Relaxed crystal structures

NaLaS2 (Fd-3m), relaxed in r2SCAN:
{"group": "Fd-3m", "origin": 2, "cell": {"a": 11.822}, "sites": [["Na", "16c", 0, 0, 0], ["La", "16d", 0.5, 0.5, 0.5], ["S", "32e", 0.255, 0.255, 0.255]]}

LiLaS2 (Fd-3m), relaxed in r2SCAN:
{"group": "Fd-3m", "origin": 2, "cell": {"a": 11.506}, "sites": [["Li", "16c", 0, 0, 0], ["La", "16d", 0.5, 0.5, 0.5], ["S", "32e", 0.2492, 0.2492, 0.2492]]}

Ca3LaPd4 (Im-3m), relaxed in r2SCAN:
{"group": "Im-3m", "cell": {"a": 7.092}, "sites": [["La", "2a", 0, 0, 0], ["Ca", "6b", 0, 0.5, 0.5], ["Pd", "8c", 0.25, 0.25, 0.25]]}

LaYb3Pd4 (Im-3m), relaxed in r2SCAN:
{"group": "Im-3m", "cell": {"a": 7.038}, "sites": [["La", "2a", 0, 0, 0], ["Yb", "6b", 0, 0.5, 0.5], ["Pd", "8c", 0.25, 0.25, 0.25]]}

La6Pd13Cd4 (Im-3m), relaxed in r2SCAN:
{"group": "Im-3m", "cell": {"a": 9.896}, "sites": [["La", "12e", 0.3046, 0, 0], ["Pd", "2a", 0, 0, 0], ["Pd", "24h", 0, 0.3407, 0.3407], ["Cd", "8c", 0.25, 0.25, 0.25]]}

Na3LaS3 (I4132), relaxed in r2SCAN:
{"group": "I4_132", "cell": {"a": 11.652}, "sites": [["La", "8a", 0.125, 0.125, 0.125], ["S", "24g", 0.125, 0.1266, 0.3766], ["Na", "24h", 0.125, 0.3569, 0.8931]]}

LaEu3Pd4 (Im-3m), relaxed in r2SCAN:
{"group": "Im-3m", "cell": {"a": 7.233}, "sites": [["La", "2a", 0, 0, 0], ["Eu", "6b", 0, 0.5, 0.5], ["Pd", "8c", 0.25, 0.25, 0.25]]}

Sr3LaPd4 (Im-3m), no spin, relaxed in r2SCAN:
{"group": "Im-3m", "cell": {"a": 7.365}, "sites": [["La", "2a", 0, 0, 0], ["Sr", "6b", 0, 0.5, 0.5], ["Pd", "8c", 0.25, 0.25, 0.25]]}
